Relaxed structures from a DFT study of an adlayer of CH3O on Al-terminated Al3Ti(110)

They can include metastable forms and reference structures, such as a clean host or a free molecule. Learned potentials proposed many of the starting structures, and made any amorphous part.

A slab (Al66C10H30O10Ti18), relaxed in rev-vdW-DF2 with the first 48 atoms held:
134
Lattice="10.842 0 0 -2.7105 12.9145 0 0 0 25" pbc="T T F"
Al 1.355 2.152 6
Al 4.066 2.152 6
Al 6.776 2.152 6
Al 9.487 2.152 6
Al -1.355 6.457 6
Al 1.355 6.457 6
Al 4.066 6.457 6
Al 6.776 6.457 6
Al -1.355 10.762 6
Al 1.355 10.762 6
Al 4.066 10.762 6
Al 6.776 10.762 6
Al 0 0 7.355
Ti 2.711 0 7.355
Al 5.421 0 7.355
Ti 8.132 0 7.355
Ti 0 4.305 7.355
Al 2.71 4.305 7.355
Ti 5.421 4.305 7.355
Al 8.132 4.305 7.355
Al 0 8.61 7.355
Ti 2.711 8.61 7.355
Al 5.421 8.61 7.355
Ti 8.131 8.61 7.355
Al 1.355 2.152 8.71
Al 4.066 2.152 8.71
Al 6.776 2.152 8.71
Al 9.487 2.152 8.71
Al -1.355 6.457 8.71
Al 1.355 6.457 8.71
Al 4.066 6.457 8.71
Al 6.776 6.457 8.71
Al -1.355 10.762 8.71
Al 1.355 10.762 8.71
Al 4.066 10.762 8.71
Al 6.776 10.762 8.71
Ti 0 0 10.066
Al 2.711 0 10.066
Ti 5.421 0 10.066
Al 8.132 0 10.066
Al 0 4.305 10.066
Ti 2.71 4.305 10.066
Al 5.421 4.305 10.066
Ti 8.132 4.305 10.066
Ti 0 8.61 10.066
Al 2.711 8.61 10.066
Ti 5.421 8.61 10.066
Al 8.131 8.61 10.066
Al 6.779 2.144 11.432
Al 1.353 2.161 11.433
Al 4.066 2.153 11.436
Al 9.487 2.153 11.429
Al 4.056 6.441 11.397
Al 6.788 6.442 11.396
Al -1.353 6.46 11.421
Al 1.352 6.461 11.422
Al -1.367 10.778 11.395
Al 1.365 10.778 11.397
Al 4.069 10.759 11.422
Al 6.774 10.76 11.421
Ti 5.423 4.34 12.715
Ti 0.001 4.355 12.701
Ti 2.711 8.61 12.688
Ti 8.132 8.61 12.685
Ti -0.001 12.88 12.716
Ti 5.421 12.865 12.701
Al 5.426 0.026 12.883
Al 10.834 0.022 12.885
Al 2.706 4.28 12.883
Al 8.139 4.284 12.885
Al 0 8.615 12.879
Al 5.421 8.605 12.879
Al 9.488 2.153 14.138
Al 4.108 6.455 14.072
Al 6.736 6.455 14.072
Al -1.314 10.765 14.071
Al 1.312 10.765 14.072
Al 1.385 2.14 14.168
Al 4.067 2.153 14.197
Al 6.748 2.165 14.168
Al 1.361 6.447 14.205
Al 9.484 6.448 14.203
Al 4.06 10.773 14.206
Al 6.78 10.772 14.203
O 8.135 2.048 15.452
O 5.425 2.14 15.537
O 2.709 2.168 15.538
O -0.001 2.259 15.452
O 2.812 6.43 15.453
O 8.033 6.437 15.453
O 0.001 6.774 15.504
O 5.42 10.45 15.504
O 2.608 10.79 15.453
O 8.231 10.786 15.454
H 8.146 0.029 16.033
H -0.047 4.277 16.032
H 2.679 0.152 16.104
H 5.446 4.158 16.096
H 2.832 4.56 16.402
H 8.032 4.566 16.398
H -0.891 8.463 16.357
H 0.903 8.453 16.367
H 4.523 8.77 16.369
H 6.317 8.768 16.366
H -2.597 12.663 16.386
H 2.6 12.659 16.403
C 8.155 1.037 16.479
C -0.02 3.27 16.479
C 0.002 7.829 16.485
C 5.421 9.398 16.488
C 2.69 1.158 16.56
C 5.447 3.154 16.556
C 7.997 5.639 16.649
C 8.266 11.592 16.644
C 2.852 5.634 16.651
C 2.566 11.586 16.651
H 7.269 1.151 17.121
H 9.066 1.154 17.084
H 9.93 3.131 17.108
H 0.885 3.178 17.097
H 1.79 1.279 17.181
H 3.585 1.251 17.192
H 6.353 3.041 17.169
H 4.558 3.056 17.197
H 3.774 5.865 17.208
H 7.068 5.855 17.201
H -1.653 11.37 17.204
H 1.636 11.365 17.198
H 1.98 5.881 17.277
H 8.861 5.894 17.28
H 3.428 11.329 17.285
H 7.395 11.35 17.271
H -0.006 7.385 17.495
H 5.424 9.845 17.497

A slab (Al66C10H30O10Ti18), relaxed in rev-vdW-DF2 with the first 48 atoms held:
134
Lattice="10.842 0 0 -2.7105 12.9145 0 0 0 25" pbc="T T F"
Al 1.355 2.152 6
Al 4.066 2.152 6
Al 6.776 2.152 6
Al 9.487 2.152 6
Al -1.355 6.457 6
Al 1.355 6.457 6
Al 4.066 6.457 6
Al 6.776 6.457 6
Al -1.355 10.762 6
Al 1.355 10.762 6
Al 4.066 10.762 6
Al 6.776 10.762 6
Al 0 0 7.355
Ti 2.711 0 7.355
Al 5.421 0 7.355
Ti 8.132 0 7.355
Ti 0 4.305 7.355
Al 2.71 4.305 7.355
Ti 5.421 4.305 7.355
Al 8.132 4.305 7.355
Al 0 8.61 7.355
Ti 2.711 8.61 7.355
Al 5.421 8.61 7.355
Ti 8.131 8.61 7.355
Al 1.355 2.152 8.71
Al 4.066 2.152 8.71
Al 6.776 2.152 8.71
Al 9.487 2.152 8.71
Al -1.355 6.457 8.71
Al 1.355 6.457 8.71
Al 4.066 6.457 8.71
Al 6.776 6.457 8.71
Al -1.355 10.762 8.71
Al 1.355 10.762 8.71
Al 4.066 10.762 8.71
Al 6.776 10.762 8.71
Ti 0 0 10.066
Al 2.711 0 10.066
Ti 5.421 0 10.066
Al 8.132 0 10.066
Al 0 4.305 10.066
Ti 2.71 4.305 10.066
Al 5.421 4.305 10.066
Ti 8.132 4.305 10.066
Ti 0 8.61 10.066
Al 2.711 8.61 10.066
Ti 5.421 8.61 10.066
Al 8.131 8.61 10.066
Al 1.361 2.164 11.399
Al 4.059 2.164 11.399
Al 6.783 2.163 11.399
Al 9.48 2.164 11.4
Al 1.357 6.451 11.424
Al 4.063 6.451 11.423
Al 6.779 6.452 11.424
Al 9.484 6.451 11.423
Al -1.356 10.767 11.428
Al 1.357 10.767 11.428
Al 4.065 10.767 11.428
Al 6.778 10.767 11.428
Ti 2.711 0.005 12.7
Ti 8.132 0.004 12.7
Ti -0.001 4.259 12.697
Ti 5.421 4.259 12.697
Ti 2.711 8.65 12.701
Ti 8.132 8.651 12.701
Al 2.71 4.303 12.85
Al 0.001 0.066 12.904
Al 5.421 0.067 12.904
Al 8.131 4.303 12.85
Al 0.001 8.56 12.893
Al 5.422 8.56 12.892
Al 1.333 2.22 14.102
Al 4.087 2.219 14.102
Al 6.755 2.22 14.103
Al 9.508 2.218 14.103
Al 1.361 6.426 14.139
Al 4.06 6.426 14.139
Al 6.781 6.426 14.138
Al 9.482 6.425 14.138
Al -1.358 10.785 14.203
Al 1.359 10.784 14.203
Al 4.064 10.784 14.204
Al 6.78 10.782 14.204
O 2.71 2.3 15.449
O 0 6.255 15.438
O 5.421 6.256 15.437
O 8.131 2.301 15.451
O 2.711 6.435 15.455
O 8.131 6.438 15.453
O 0.001 10.585 15.501
O 5.422 10.585 15.502
O 2.711 11.039 15.508
O 8.132 11.04 15.508
H -0.001 0.128 16.106
H 5.423 0.128 16.105
H 2.711 8.382 16.231
H 8.131 8.385 16.231
H -0.001 8.61 16.194
H 5.42 8.609 16.193
H -0.899 4.633 16.407
H 0.894 4.631 16.405
H 4.527 4.631 16.405
H 6.32 4.635 16.407
H 2.712 0.51 16.54
H 8.131 0.511 16.542
C -0.001 5.266 16.487
C 5.422 5.267 16.487
C 2.711 12.028 16.544
C 8.131 12.028 16.544
C 2.71 7.334 16.575
C 8.131 7.337 16.574
C 0 9.642 16.582
C 5.421 9.64 16.582
C 2.71 1.602 16.7
C 8.13 1.602 16.702
H 1.814 7.155 17.185
H 3.606 7.154 17.186
H 7.235 7.156 17.185
H 9.027 7.156 17.185
H -0.897 9.796 17.2
H 0.9 9.794 17.198
H 4.522 9.795 17.199
H 6.32 9.793 17.199
H -1.812 11.906 17.168
H 1.81 11.908 17.166
H 3.609 11.906 17.168
H 7.231 11.906 17.167
H 1.813 1.883 17.275
H 3.608 1.885 17.275
H 7.232 1.884 17.277
H 9.027 1.885 17.277
H 0 5.777 17.465
H 5.421 5.778 17.464

A slab (Al66C10H30O10Ti18), relaxed in rev-vdW-DF2 with the first 48 atoms held:
134
Lattice="10.842 0 0 -2.7105 12.9145 0 0 0 25" pbc="T T F"
Al 1.355 2.152 6
Al 4.066 2.152 6
Al 6.776 2.152 6
Al 9.487 2.152 6
Al -1.355 6.457 6
Al 1.355 6.457 6
Al 4.066 6.457 6
Al 6.776 6.457 6
Al -1.355 10.762 6
Al 1.355 10.762 6
Al 4.066 10.762 6
Al 6.776 10.762 6
Al 0 0 7.355
Ti 2.711 0 7.355
Al 5.421 0 7.355
Ti 8.132 0 7.355
Ti 0 4.305 7.355
Al 2.71 4.305 7.355
Ti 5.421 4.305 7.355
Al 8.132 4.305 7.355
Al 0 8.61 7.355
Ti 2.711 8.61 7.355
Al 5.421 8.61 7.355
Ti 8.131 8.61 7.355
Al 1.355 2.152 8.71
Al 4.066 2.152 8.71
Al 6.776 2.152 8.71
Al 9.487 2.152 8.71
Al -1.355 6.457 8.71
Al 1.355 6.457 8.71
Al 4.066 6.457 8.71
Al 6.776 6.457 8.71
Al -1.355 10.762 8.71
Al 1.355 10.762 8.71
Al 4.066 10.762 8.71
Al 6.776 10.762 8.71
Ti 0 0 10.066
Al 2.711 0 10.066
Ti 5.421 0 10.066
Al 8.132 0 10.066
Al 0 4.305 10.066
Ti 2.71 4.305 10.066
Al 5.421 4.305 10.066
Ti 8.132 4.305 10.066
Ti 0 8.61 10.066
Al 2.711 8.61 10.066
Ti 5.421 8.61 10.066
Al 8.131 8.61 10.066
Al 1.351 2.143 11.431
Al 4.069 2.143 11.432
Al 6.773 2.143 11.431
Al 9.49 2.143 11.432
Al -1.355 6.457 11.425
Al 1.355 6.457 11.425
Al 4.066 6.457 11.425
Al 6.776 6.457 11.424
Al -1.362 10.774 11.394
Al 1.361 10.775 11.394
Al 4.059 10.774 11.394
Al 6.782 10.775 11.394
Ti 0 4.336 12.704
Ti 5.421 4.336 12.704
Ti 2.71 8.605 12.687
Ti 8.131 8.604 12.687
Ti -0.001 12.854 12.715
Ti 5.42 12.854 12.715
Al 2.711 4.231 12.892
Al 8.132 4.231 12.892
Al 0 8.644 12.87
Al 5.421 8.644 12.87
Al 2.71 12.903 12.869
Al 8.13 12.903 12.868
Al -1.339 10.762 14.092
Al 1.338 10.762 14.092
Al 4.082 10.761 14.092
Al 6.759 10.762 14.091
Al 1.37 2.093 14.166
Al 4.05 2.093 14.166
Al 6.791 2.093 14.166
Al 9.471 2.092 14.167
Al -1.34 6.441 14.187
Al 1.34 6.443 14.187
Al 4.081 6.441 14.187
Al 6.761 6.443 14.187
O 2.71 10.736 15.444
O 8.13 10.738 15.443
O 2.71 2.085 15.52
O 8.131 2.085 15.521
O 0 2.187 15.466
O 5.421 2.188 15.465
O 2.711 6.329 15.465
O 8.131 6.328 15.465
O 0 6.805 15.475
O 5.421 6.805 15.474
H -0.001 4.208 16.03
H 5.421 4.21 16.028
H 2.709 0.073 16.108
H 8.13 0.073 16.107
H -0.902 8.476 16.347
H 0.894 8.482 16.344
H 6.312 8.485 16.34
H 2.712 4.444 16.373
H 8.134 4.444 16.374
H 4.516 8.473 16.35
H 2.707 12.598 16.415
H 8.133 12.601 16.412
C 0 3.204 16.486
C 5.421 3.206 16.484
C -0.002 7.85 16.462
C 5.419 7.85 16.462
C 2.711 1.084 16.553
C 8.13 1.084 16.553
C 2.709 5.512 16.645
C 8.131 5.511 16.646
C 8.13 11.524 16.649
C 2.712 11.52 16.651
H 0.899 3.094 17.109
H 4.523 3.096 17.108
H 6.319 3.096 17.108
H 9.945 3.093 17.111
H 1.813 1.2 17.179
H 3.61 1.199 17.177
H 7.232 1.199 17.178
H 9.028 1.198 17.178
H 1.81 5.736 17.238
H 3.605 5.74 17.243
H 7.231 5.735 17.239
H 9.026 5.74 17.244
H -1.816 11.278 17.241
H 1.817 11.272 17.244
H 3.612 11.278 17.238
H 7.231 11.282 17.238
H 0.001 7.398 17.468
H 5.428 7.398 17.468

A slab (Al66C12H36O12Ti18), relaxed in rev-vdW-DF2 with the first 48 atoms held:
144
Lattice="10.842 0 0 -2.7105 12.9145 0 0 0 25" pbc="T T F"
Al 1.355 2.152 6
Al 4.066 2.152 6
Al 6.776 2.152 6
Al 9.487 2.152 6
Al -1.355 6.457 6
Al 1.355 6.457 6
Al 4.066 6.457 6
Al 6.776 6.457 6
Al -1.355 10.762 6
Al 1.355 10.762 6
Al 4.066 10.762 6
Al 6.776 10.762 6
Al 0 0 7.355
Ti 2.711 0 7.355
Al 5.421 0 7.355
Ti 8.132 0 7.355
Ti 0 4.305 7.355
Al 2.71 4.305 7.355
Ti 5.421 4.305 7.355
Al 8.132 4.305 7.355
Al 0 8.61 7.355
Ti 2.711 8.61 7.355
Al 5.421 8.61 7.355
Ti 8.131 8.61 7.355
Al 1.355 2.152 8.71
Al 4.066 2.152 8.71
Al 6.776 2.152 8.71
Al 9.487 2.152 8.71
Al -1.355 6.457 8.71
Al 1.355 6.457 8.71
Al 4.066 6.457 8.71
Al 6.776 6.457 8.71
Al -1.355 10.762 8.71
Al 1.355 10.762 8.71
Al 4.066 10.762 8.71
Al 6.776 10.762 8.71
Ti 0 0 10.066
Al 2.711 0 10.066
Ti 5.421 0 10.066
Al 8.132 0 10.066
Al 0 4.305 10.066
Ti 2.71 4.305 10.066
Al 5.421 4.305 10.066
Ti 8.132 4.305 10.066
Ti 0 8.61 10.066
Al 2.711 8.61 10.066
Ti 5.421 8.61 10.066
Al 8.131 8.61 10.066
Al 1.358 2.128 11.393
Al 4.07 2.134 11.426
Al 9.478 2.131 11.409
Al 1.34 6.461 11.424
Al 4.056 6.466 11.434
Al 9.475 6.495 11.397
Al -1.345 10.78 11.397
Al 1.372 10.786 11.399
Al 4.084 10.752 11.403
Al 6.804 10.771 11.406
Al 6.781 2.135 11.549
Al 6.768 6.492 11.497
Ti 0.004 4.33 12.672
Ti 5.458 4.353 12.736
Ti 2.701 8.603 12.706
Ti 8.152 8.632 12.737
Ti 5.447 12.841 12.673
Ti 2.721 0.035 12.765
Al 2.732 4.272 12.83
Al 8.176 4.353 12.794
Al 0.011 8.619 12.941
Al 5.407 8.739 12.87
Al 2.737 12.892 12.864
Al 8.112 12.895 12.857
Al 1.253 2.239 14.028
Al 4.307 2.208 14.127
Al 9.428 2.189 14.082
Al -1.245 6.396 14.086
Al -1.319 10.796 14.069
Al 1.297 10.811 14.056
Al 1.387 6.453 14.198
Al 4.056 6.634 14.21
Al 4.026 10.807 14.249
Al 6.812 10.786 14.263
Al 6.546 5.88 14.699
O 2.73 1.478 14.909
Al 6.618 3.24 14.905
O 8.026 7.016 14.941
O -0.001 2.02 15.434
O 8.085 2.207 15.403
O 2.735 6.061 15.47
O -0.014 6.484 15.544
O 2.542 10.819 15.529
O 8.312 10.953 15.542
O 5.315 6.925 15.642
O 5.405 10.693 15.581
O 5.301 2.248 15.794
H 2.391 4.045 15.847
H 1.698 0.074 16.006
H 7.16 0.426 15.97
H 7.138 8.559 15.99
H 8.922 8.575 15.955
C 2.608 0.673 16.101
O 6.894 4.65 16.133
C 8.039 7.935 16.053
H 2.343 8.8 16.058
H 3.485 0.012 16.176
H 8.936 0.503 16.205
C 7.998 1.07 16.277
H -0.081 3.918 16.328
C 2.854 4.925 16.326
H 3.917 4.702 16.502
C 2.304 9.804 16.518
C -0.003 2.851 16.604
H 8.832 5.032 16.816
C 0.127 7.108 16.825
H -0.058 8.192 16.764
C -2.231 11.014 16.933
H 2.537 1.318 16.99
C 5.055 7.086 17.033
H 8.064 7.389 17.008
H 1.301 9.957 16.954
C 5.347 10.939 16.985
H -1.148 10.861 17.087
C 5.104 2.167 17.207
H 9.988 2.578 17.246
H 0.926 2.697 17.175
C 7.846 4.717 17.195
H 1.152 6.952 17.193
H 4.002 7.367 17.184
H 4.399 11.435 17.241
H 7.851 1.403 17.32
H 2.349 5.122 17.288
H 3.05 9.866 17.323
H 6.17 11.591 17.301
H -2.505 11.998 17.357
H 5.126 1.116 17.542
H 4.139 2.613 17.493
H -0.582 6.663 17.542
H 5.696 7.877 17.455
H 8.069 10.231 17.489
H 5.254 6.147 17.578
H 5.415 9.993 17.551
H 5.897 2.724 17.729
H 7.964 3.728 17.665
H 7.504 5.429 17.964

A slab (Al66C12H36O12Ti18), relaxed in rev-vdW-DF2 with the first 48 atoms held:
144
Lattice="10.842 0 0 -2.7105 12.9145 0 0 0 25" pbc="T T F"
Al 1.355 2.152 6
Al 4.066 2.152 6
Al 6.776 2.152 6
Al 9.487 2.152 6
Al -1.355 6.457 6
Al 1.355 6.457 6
Al 4.066 6.457 6
Al 6.776 6.457 6
Al -1.355 10.762 6
Al 1.355 10.762 6
Al 4.066 10.762 6
Al 6.776 10.762 6
Al 0 0 7.355
Ti 2.711 0 7.355
Al 5.421 0 7.355
Ti 8.132 0 7.355
Ti 0 4.305 7.355
Al 2.71 4.305 7.355
Ti 5.421 4.305 7.355
Al 8.132 4.305 7.355
Al 0 8.61 7.355
Ti 2.711 8.61 7.355
Al 5.421 8.61 7.355
Ti 8.131 8.61 7.355
Al 1.355 2.152 8.71
Al 4.066 2.152 8.71
Al 6.776 2.152 8.71
Al 9.487 2.152 8.71
Al -1.355 6.457 8.71
Al 1.355 6.457 8.71
Al 4.066 6.457 8.71
Al 6.776 6.457 8.71
Al -1.355 10.762 8.71
Al 1.355 10.762 8.71
Al 4.066 10.762 8.71
Al 6.776 10.762 8.71
Ti 0 0 10.066
Al 2.711 0 10.066
Ti 5.421 0 10.066
Al 8.132 0 10.066
Al 0 4.305 10.066
Ti 2.71 4.305 10.066
Al 5.421 4.305 10.066
Ti 8.132 4.305 10.066
Ti 0 8.61 10.066
Al 2.711 8.61 10.066
Ti 5.421 8.61 10.066
Al 8.131 8.61 10.066
Al 1.357 2.135 11.414
Al 9.481 2.135 11.417
Al 1.347 6.466 11.412
Al 4.058 6.462 11.438
Al 9.477 6.492 11.404
Al -1.354 10.775 11.392
Al 1.373 10.791 11.39
Al 4.085 10.753 11.408
Al 6.799 10.767 11.41
Al 4.06 2.135 11.455
Al 6.781 2.142 11.534
Al 6.769 6.487 11.487
Ti 0.013 4.35 12.693
Ti 5.468 4.353 12.741
Ti 2.709 8.62 12.704
Ti 8.143 8.614 12.743
Ti -0.015 12.882 12.7
Ti 5.433 12.853 12.669
Al 2.733 4.289 12.832
Al 8.19 4.334 12.8
Al 5.406 0.049 12.898
Al 0.005 8.617 12.87
Al 5.406 8.71 12.863
Al 8.115 12.91 12.853
Al 1.256 10.756 14.039
Al 1.324 2.202 14.082
Al 9.436 2.159 14.092
Al -1.195 6.402 14.107
Al -1.37 10.773 14.072
Al 4.272 2.308 14.229
Al 1.415 6.495 14.163
Al 4.105 6.63 14.229
Al 6.752 10.795 14.224
Al 3.995 10.869 14.222
Al 6.606 5.882 14.68
Al 6.663 3.226 14.906
O 8.068 7.053 14.905
O 2.745 1.905 15.271
O -0.018 2.034 15.421
O 8.073 2.111 15.384
O 2.741 6.146 15.449
O 0.054 6.706 15.53
O 2.484 10.697 15.465
O 5.349 10.771 15.549
O 8.193 10.916 15.506
O 5.369 6.872 15.687
H -0.496 12.874 15.778
O 5.351 2.333 15.879
H 1.997 4.282 15.964
H 8.885 8.641 15.965
H 7.054 0.425 16.071
O 7.032 4.653 16.083
C 8.081 7.909 16.071
H 7.125 8.438 16.094
C 2.757 0.811 16.205
H 0.154 8.687 16.22
H 8.827 0.391 16.268
C 7.938 1.029 16.325
C 2.702 5.032 16.344
H 3.793 0.501 16.383
H -0.213 3.868 16.417
H 3.696 4.57 16.404
H -2.585 12.779 16.462
C -0.035 2.8 16.632
C 0.317 7.653 16.577
C 8.263 11.703 16.701
H 4.491 9.345 16.799
C 5.232 10.155 16.833
C 2.185 10.985 16.833
H 8.91 5.125 16.872
H 1.37 7.558 16.886
H 1.099 11.141 16.948
H 8.217 7.313 16.986
H 0.932 2.701 17.148
C 5.125 6.8 17.09
H 2.293 1.121 17.157
C 7.934 4.717 17.186
H 6.197 9.738 17.151
H -1.651 11.458 17.245
H 2.712 11.894 17.172
H 7.833 1.434 17.346
H 10.015 2.422 17.294
C 5.103 2.453 17.279
H 2.381 5.369 17.346
H 4.118 7.182 17.312
H -0.335 7.45 17.441
H 7.408 11.475 17.353
H 4.039 2.657 17.47
H 5.197 5.762 17.451
H 2.484 10.14 17.474
H 8.102 3.709 17.595
H 5.863 7.411 17.636
H 4.918 10.905 17.58
H 5.691 3.284 17.7
H 5.379 1.521 17.805
H 7.515 5.354 17.983

A slab (Al66C12H36O12Ti18), relaxed in rev-vdW-DF2 with the first 48 atoms held:
144
Lattice="10.842 0 0 -2.7105 12.9145 0 0 0 25" pbc="T T F"
Al 1.355 2.152 6
Al 4.066 2.152 6
Al 6.776 2.152 6
Al 9.487 2.152 6
Al -1.355 6.457 6
Al 1.355 6.457 6
Al 4.066 6.457 6
Al 6.776 6.457 6
Al -1.355 10.762 6
Al 1.355 10.762 6
Al 4.066 10.762 6
Al 6.776 10.762 6
Al 0 0 7.355
Ti 2.711 0 7.355
Al 5.421 0 7.355
Ti 8.132 0 7.355
Ti 0 4.305 7.355
Al 2.71 4.305 7.355
Ti 5.421 4.305 7.355
Al 8.132 4.305 7.355
Al 0 8.61 7.355
Ti 2.711 8.61 7.355
Al 5.421 8.61 7.355
Ti 8.131 8.61 7.355
Al 1.355 2.152 8.71
Al 4.066 2.152 8.71
Al 6.776 2.152 8.71
Al 9.487 2.152 8.71
Al -1.355 6.457 8.71
Al 1.355 6.457 8.71
Al 4.066 6.457 8.71
Al 6.776 6.457 8.71
Al -1.355 10.762 8.71
Al 1.355 10.762 8.71
Al 4.066 10.762 8.71
Al 6.776 10.762 8.71
Ti 0 0 10.066
Al 2.711 0 10.066
Ti 5.421 0 10.066
Al 8.132 0 10.066
Al 0 4.305 10.066
Ti 2.71 4.305 10.066
Al 5.421 4.305 10.066
Ti 8.132 4.305 10.066
Ti 0 8.61 10.066
Al 2.711 8.61 10.066
Ti 5.421 8.61 10.066
Al 8.131 8.61 10.066
Al 6.792 10.759 11.35
Al 1.36 2.122 11.398
Al 4.07 2.13 11.436
Al 9.489 2.133 11.412
Al 1.333 6.471 11.423
Al 4.054 6.46 11.43
Al 9.468 6.499 11.403
Al 4.075 10.747 11.406
Al 1.381 10.791 11.397
Al 6.786 2.14 11.531
Al 6.768 6.488 11.512
Al -1.334 10.776 11.455
Ti 0 4.339 12.668
Ti 5.456 4.34 12.741
Ti 2.697 8.6 12.706
Ti 8.148 8.653 12.743
Ti 5.455 12.852 12.654
Ti 2.727 0.015 12.784
Al 2.728 4.267 12.825
Al 8.177 4.345 12.803
Al 5.385 8.696 12.837
Al 2.743 12.911 12.856
Al 8.121 12.866 12.919
Al 0.003 8.68 12.95
Al 1.256 2.235 14.023
Al 6.813 10.713 14.02
Al 4.304 2.22 14.148
Al 9.417 2.188 14.082
Al -1.274 6.443 14.081
Al 1.321 10.819 14.057
Al 1.373 6.433 14.175
Al 4.054 6.599 14.215
Al 4.098 10.861 14.226
Al -1.358 10.8 14.332
Al 6.548 5.867 14.709
O 2.728 1.513 14.925
Al 6.63 3.22 14.918
O 7.998 7.035 14.946
O -0.009 2.064 15.413
O 8.082 2.167 15.408
O 2.708 6.059 15.457
O -0.024 6.524 15.508
O 2.654 10.806 15.475
O 5.567 10.776 15.467
O 5.294 6.877 15.663
O 5.307 2.247 15.81
H 2.29 4.061 15.845
H 7.162 0.393 16.013
H 7.038 8.531 16
H 8.805 8.64 16
H 1.677 0.155 16.082
C 2.603 0.738 16.14
O 6.925 4.636 16.128
C 7.963 7.948 16.072
H 2.709 8.806 16.106
O -1.797 10.871 16.082
H 3.463 0.057 16.207
H 8.945 0.455 16.195
C 8.015 1.031 16.291
C 2.776 4.927 16.325
H -0.124 3.928 16.369
H 3.827 4.668 16.52
H 0.023 8.388 16.461
C 2.596 9.822 16.524
C -0.023 2.855 16.61
C 0.142 7.317 16.692
H 8.836 5.101 16.841
C 5.804 10.826 16.877
H 2.578 1.407 17.012
H 7.992 7.387 17.019
H 1.624 9.892 17.034
C 5.038 6.97 17.063
H 1.153 7.154 17.094
H 6.833 11.172 17.056
C 5.142 2.159 17.227
H 9.979 2.54 17.244
H 0.911 2.7 17.171
C 7.865 4.72 17.2
H 3.987 7.241 17.233
H 7.901 1.373 17.334
H 2.262 5.152 17.276
H 5.684 9.827 17.328
H 3.393 10.012 17.256
C -1.176 10.878 17.33
H -0.082 11.053 17.269
H -0.599 7.021 17.45
H 5.09 11.511 17.36
H 4.208 2.649 17.543
H 5.68 7.74 17.52
H 5.121 1.105 17.552
H 8.032 3.724 17.637
H 5.242 6.007 17.56
H 5.974 2.67 17.733
H -1.322 9.914 17.865
H 7.481 5.388 17.989
H -1.596 11.672 17.981

A slab (Al66C12H36O12Ti18), relaxed in rev-vdW-DF2 with the first 48 atoms held:
144
Lattice="10.842 0 0 -2.7105 12.9145 0 0 0 25" pbc="T T F"
Al 1.355 2.152 6
Al 4.066 2.152 6
Al 6.776 2.152 6
Al 9.487 2.152 6
Al -1.355 6.457 6
Al 1.355 6.457 6
Al 4.066 6.457 6
Al 6.776 6.457 6
Al -1.355 10.762 6
Al 1.355 10.762 6
Al 4.066 10.762 6
Al 6.776 10.762 6
Al 0 0 7.355
Ti 2.711 0 7.355
Al 5.421 0 7.355
Ti 8.132 0 7.355
Ti 0 4.305 7.355
Al 2.71 4.305 7.355
Ti 5.421 4.305 7.355
Al 8.132 4.305 7.355
Al 0 8.61 7.355
Ti 2.711 8.61 7.355
Al 5.421 8.61 7.355
Ti 8.131 8.61 7.355
Al 1.355 2.152 8.71
Al 4.066 2.152 8.71
Al 6.776 2.152 8.71
Al 9.487 2.152 8.71
Al -1.355 6.457 8.71
Al 1.355 6.457 8.71
Al 4.066 6.457 8.71
Al 6.776 6.457 8.71
Al -1.355 10.762 8.71
Al 1.355 10.762 8.71
Al 4.066 10.762 8.71
Al 6.776 10.762 8.71
Ti 0 0 10.066
Al 2.711 0 10.066
Ti 5.421 0 10.066
Al 8.132 0 10.066
Al 0 4.305 10.066
Ti 2.71 4.305 10.066
Al 5.421 4.305 10.066
Ti 8.132 4.305 10.066
Ti 0 8.61 10.066
Al 2.711 8.61 10.066
Ti 5.421 8.61 10.066
Al 8.131 8.61 10.066
Al 1.33 2.124 11.397
Al 6.76 2.156 11.35
Al 9.478 2.168 11.406
Al 1.377 6.443 11.423
Al 4.085 6.415 11.403
Al -1.344 6.455 11.429
Al -1.36 10.785 11.436
Al 1.35 10.793 11.398
Al 4.063 10.781 11.412
Al 4.044 2.139 11.455
Al 6.785 6.426 11.512
Al 6.767 10.775 11.531
Ti 8.097 0.062 12.654
Ti 0.014 4.315 12.705
Ti 5.404 4.262 12.743
Ti 2.71 8.575 12.668
Ti 8.097 8.574 12.741
Al 8.168 4.218 12.837
Al -0.018 8.648 12.825
Al 5.376 8.569 12.803
Ti -0.017 12.9 12.784
Al 5.431 0.048 12.919
Al 10.809 0.004 12.857
Al 2.707 4.235 12.951
Al 6.738 2.201 14.02
Al 1.454 10.68 14.023
Al 1.388 2.096 14.058
Al 3.984 6.472 14.081
Al -1.593 10.695 14.148
Al 4.136 10.726 14.082
Al 9.451 2.052 14.226
Al 9.499 6.317 14.213
Al 1.338 6.485 14.175
Al 4.067 2.115 14.332
Al 7.005 7.046 14.707
O 5.554 5.878 14.944
Al 6.924 9.691 14.918
O -0.017 11.402 14.926
O 5.471 10.743 15.408
O 2.719 10.849 15.413
O 0.052 2.115 15.474
O 7.982 2.141 15.47
O 2.735 6.391 15.509
O 0.001 6.857 15.457
O 8.26 6.035 15.659
H 0.403 8.858 15.844
O 8.246 10.666 15.81
H 4.745 4.276 16.002
H 6.512 4.378 15.996
H 6.389 12.518 16.013
O 4.502 2.046 16.083
H 0.034 4.124 16.078
C 5.59 4.965 16.071
O 6.629 8.275 16.129
C 0.108 12.177 16.14
H 1.034 12.76 16.082
H 4.606 12.452 16.199
H -0.752 12.857 16.209
C -0.07 7.987 16.326
C 5.538 11.877 16.292
H 2.83 8.982 16.365
C 0.103 3.111 16.513
H 2.68 4.526 16.461
H -1.122 8.235 16.531
C 2.731 10.055 16.608
C 2.569 5.598 16.693
H 4.717 7.812 16.84
C 7.74 2.07 16.879
H 5.566 5.526 17.018
H 0.134 11.508 17.013
H 6.719 1.696 17.051
H 1.054 3.018 17.057
H 1.56 5.767 17.099
C 8.515 5.933 17.059
H 10.118 2.956 17.217
H 9.57 5.675 17.227
C 5.687 8.192 17.2
H 1.798 10.212 17.169
H 3.573 10.366 17.242
C 8.413 10.753 17.228
H 2.778 1.874 17.26
C 3.873 2.043 17.327
H 7.83 3.067 17.341
H 0.454 7.766 17.273
H 5.655 11.535 17.334
H 8.471 1.399 17.358
H 3.315 5.889 17.448
H 7.884 5.149 17.508
H -1.494 10.263 17.541
H 8.297 6.888 17.564
H 5.522 9.188 17.637
H -2.409 11.806 17.554
H 7.582 10.239 17.734
H 4.023 3.005 17.863
H 4.285 1.246 17.981
H 6.07 7.523 17.988
